Relaxed structures: GaAs0.0625Sb0.9375/In0.0625Al0.9375As on InP(110)

Each layer is strained to the substrate's lattice, and an alloy is one quasirandom cell.

A superlattice of the two layers (Al30As34Ga32In2Sb30), relaxed in r2SCAN:
128
Lattice="8.3226 0 0 0 11.77 0 0 0 33.3793" pbc="T T T"
Ga 4.161 0.098 1.016
Ga 0 5.979 1.008
Sb 2.061 4.389 1.083
Sb 6.261 4.389 1.083
Ga 4.161 5.942 1.051
Sb 2.061 10.336 1.088
Sb 6.261 10.336 1.088
Ga 0 0.173 1.165
Sb 4.161 1.499 3.242
Sb 0 7.381 3.237
As 0 1.508 3.268
Ga 1.987 2.953 3.288
Ga 6.336 2.953 3.288
Sb 4.161 7.372 3.254
Ga 2.085 8.917 3.283
Ga 6.237 8.917 3.283
Ga 0 0.153 5.356
Ga 4.161 5.937 5.445
Ga 4.161 0.086 5.45
Sb 2.062 4.416 5.469
Sb 6.261 4.416 5.469
Ga 0 5.973 5.451
Sb 2.064 10.352 5.464
Sb 6.259 10.352 5.464
Sb 0 1.482 7.651
Sb 4.161 1.502 7.66
Ga 2.07 3.021 7.679
Ga 6.253 3.021 7.679
Sb 0 7.386 7.66
Sb 4.161 7.387 7.654
Ga 2.067 8.936 7.679
Ga 6.256 8.936 7.679
Ga 0 0.15 9.939
Ga 4.161 0.083 9.865
Sb 2.063 4.416 9.893
Sb 6.26 4.416 9.893
Ga 4.161 5.939 9.862
Ga 0 5.971 9.864
Sb 2.064 10.35 9.896
Sb 6.259 10.35 9.896
As 0 1.502 12.015
Sb 4.161 7.388 12.038
Sb 4.161 1.498 12.065
Ga 1.984 2.939 12.076
Ga 6.338 2.939 12.076
Sb 0 7.385 12.069
Ga 2.082 8.916 12.089
Ga 6.241 8.916 12.089
Ga 0 0.166 14.092
Ga 4.161 5.923 14.192
Ga 4.161 0.094 14.27
Sb 2.064 4.406 14.268
Sb 6.258 4.406 14.268
Ga 0 5.972 14.271
Sb 2.062 10.351 14.285
Sb 6.261 10.351 14.285
Sb 0 1.545 16.331
Sb 4.161 7.309 16.42
Sb 4.161 1.473 16.504
Ga 2.095 3.062 16.532
Ga 6.228 3.062 16.532
Sb 0 7.352 16.498
Ga 2.095 8.898 16.499
Ga 6.228 8.898 16.499
As 2.082 4.405 18.602
As 6.24 4.405 18.602
Al 0 5.783 18.644
Al 4.161 5.79 18.618
As 2.182 10.19 18.586
As 6.14 10.19 18.586
In 0 11.655 18.562
Al 4.161 11.662 18.64
As 4.161 1.446 20.568
As 0 1.521 20.619
Al 2.092 2.884 20.556
Al 6.231 2.884 20.556
As 0 7.331 20.571
As 4.161 7.307 20.573
Al 2.095 8.725 20.559
Al 6.228 8.725 20.559
As 2.089 4.402 22.515
As 6.234 4.402 22.515
Al 0 5.821 22.534
Al 4.161 5.809 22.529
As 2.078 10.272 22.51
As 6.244 10.272 22.51
Al 0 11.717 22.518
Al 4.161 11.704 22.531
As 0 1.52 24.421
As 4.161 1.444 24.501
Al 2.092 2.898 24.48
Al 6.23 2.898 24.48
As 0 7.329 24.5
As 4.161 7.303 24.49
Al 2.096 8.741 24.471
Al 6.227 8.741 24.471
As 2.08 4.385 26.465
As 6.243 4.385 26.465
Al 0 5.821 26.47
Al 4.161 5.815 26.479
As 2.183 10.184 26.465
As 6.139 10.184 26.465
In 0 11.69 26.506
Al 4.161 11.705 26.473
As 4.161 1.447 28.444
As 0 7.324 28.444
Al 2.095 2.904 28.455
Al 6.228 2.904 28.455
As 4.161 7.293 28.476
Al 2.098 8.731 28.45
Al 6.225 8.731 28.45
As 0 1.53 28.592
As 2.087 4.408 30.415
As 6.235 4.408 30.415
Al 0 5.811 30.412
As 2.082 10.273 30.391
As 6.241 10.273 30.391
Al 4.161 11.691 30.407
Al 4.161 5.816 30.458
Al 0 11.691 30.477
As 4.161 1.46 32.339
Al 2.075 2.834 32.317
Al 6.248 2.834 32.317
As 0 7.353 32.344
Al 2.073 8.743 32.333
Al 6.25 8.743 32.333
As 0 1.452 32.424
As 4.161 7.357 32.397
